Relaxed structures from a DFT study of interstitial H in amorphous In-Zn oxide (In:Zn = 1:1)

They can include metastable forms and reference structures, such as a clean host or a free molecule. Learned potentials proposed many of the starting structures, and made any amorphous part.

A periodic cell (HIn36O90Zn36, charge -1), relaxed in HSE06:
163
Lattice="12.7925 0 0 0 12.7925 0 0 0 12.7925" pbc="T T T"
Zn 8.949 0.661 0.004
Zn 9.065 9.698 0.056
O 2.94 3.96 0.325
O 8.498 5.922 0.404
In 12.521 0.913 0.546
O 1.769 1.324 0.584
O 11.375 6.425 0.612
In 6.627 6.789 0.648
Zn 4.827 3.355 0.703
In 0.146 8.079 0.754
O 7.35 8.882 0.832
O 8.619 2.716 0.917
O 11.92 3.055 0.85
O 3.767 12.039 1.002
In 5.728 12.614 0.958
O 10.554 0.658 1.179
O 1.505 6.635 1.186
O 1.427 10.154 1.239
O 7.689 0.044 1.399
Zn 12.318 4.955 1.583
Zn 9.73 6.231 1.909
In 3.397 9.875 1.915
O 9.494 10.223 1.866
In 10.351 2.668 2.2
Zn 2.387 3.537 2.202
In 2.441 0.193 2.282
Zn 7.407 1.899 2.266
O 0.403 12.601 2.368
O 5.796 2.95 2.458
O 12.248 8.738 2.537
In 9.544 12.199 2.513
O 5.966 6.598 2.555
In 7.641 9.525 2.832
O 0.827 4.51 2.892
O 10.494 4.722 2.882
O 9 7.687 2.915
O 5.426 9.852 2.923
Zn 2.212 6.286 2.957
Zn 10.485 8.967 3.016
In 0.338 10.542 3.011
O 3.571 4.868 3.243
O 5.65 0.071 3.302
O 2.836 1.926 3.272
O 3.142 8.129 3.322
O 8.956 1.383 3.366
In 5.71 4.782 3.624
O 2.789 11.305 3.583
O 11.257 11.652 3.8
In 5.188 7.964 3.922
Zn 12.416 0.463 4.047
O 11.615 2.19 3.952
O 8.371 11.245 4.036
In 4.741 1.754 4.093
Zn 4.73 11.192 4.329
Zn 0.165 3.579 4.44
Zn 7.116 12.541 4.65
Zn 10.526 4.924 4.796
O 7.144 8.597 4.8
Zn 8.92 7.699 4.867
O 0.879 9.658 4.904
Zn 9.856 1.753 4.987
O 10.333 9.111 5.002
O 1.728 6.262 5.15
O 4.95 3.425 5.218
O 4.823 6.418 5.267
In 3.227 4.693 5.375
In 7.747 4.753 5.55
In 2.429 8.159 5.45
In 10.058 11.162 5.452
O 0.832 0.116 5.599
O 3.882 0.357 5.633
O 1.661 3.28 5.684
O 9.399 3.451 5.718
In 2.154 11.227 5.726
Zn 2.306 1.469 5.831
O 3.767 9.728 5.751
O 5.995 11.254 5.842
O 9.445 6.208 5.856
Zn 12.093 9.102 5.938
O 11.976 4.449 6.019
O 7.166 0.933 6.145
O 10.325 0.435 6.308
Zn 0.39 5.92 6.554
In 7.13 9.702 6.589
O 11.617 10.837 6.929
Zn 12.207 0.166 7.042
O 12.233 7.522 6.998
O 8.629 11.048 7.032
In 5.436 0.057 7.15
H 6.051 2.703 7.292
In 5.29 6.38 7.277
In 10.603 3.32 7.431
O 7.009 5.142 7.449
Zn 0.925 3.24 7.55
O 3.73 4.781 7.453
O 3.188 7.54 7.516
In 8.562 0.408 7.628
O 1.8 10.209 7.56
In 10.423 6.917 7.734
O 5.958 8.464 7.738
O 2.378 1.806 7.838
O 5.602 2.199 7.984
In 3.798 9.554 7.967
O 12.178 2.13 8.075
O 9.343 8.616 8.127
O 4.064 11.693 8.214
O 0.994 5.096 8.348
Zn 10.119 10.469 8.286
O 10.076 5.021 8.421
O 8.984 2.376 8.483
Zn 0.194 10.538 8.455
In 3.811 3.026 8.629
O 0.538 12.485 8.677
O 6.83 12.742 8.919
In 2.863 6.044 9.024
In 2.607 0.061 9.095
In 8.164 4.768 9.157
O 5.065 6.268 9.397
O 9.641 12.319 9.366
O 11.535 10.218 9.664
Zn 12.754 5.574 9.908
In 6.168 7.983 9.858
In 12.631 1.068 10.012
O 11.367 6.842 9.984
Zn 8.916 8.488 9.983
O 4.298 9.216 9.981
O 4.227 1.301 10.057
Zn 9.53 1.53 10.109
In 6.248 1.642 10.155
O 8.069 6.651 10.172
O 3.475 4.219 10.268
O 6.844 3.687 10.417
O 7.386 9.606 10.425
In 7.704 11.675 10.547
O 1.695 1.676 10.593
Zn 11.799 8.599 10.638
Zn 5.241 4.973 10.872
O 2.346 6.755 10.922
Zn 10.876 11.544 10.966
O 2.585 11.793 11.032
O 11.12 1.805 11.114
O 7.949 1.08 11.197
O 9.703 4.361 11.236
Zn 4.196 10.777 11.158
Zn 2.021 3.382 11.392
O 0.385 4.498 11.423
Zn 3.589 8.04 11.52
O 9.977 8.503 11.641
In 9.972 6.402 11.652
Zn 11.433 3.604 11.821
O 5.578 7.54 11.846
O 0.405 9.059 11.796
O 12.525 12.283 11.752
O 5.942 11.47 11.894
In 3.227 0.802 11.996
O 9.245 11.467 11.99
Zn 1.105 10.847 12.134
In 7.916 4.016 12.329
Zn 6.011 9.524 12.441
Zn 2.045 5.641 12.475
O 5.075 1.567 12.697
O 5.95 4.784 12.709
O 4.009 9.448 12.774
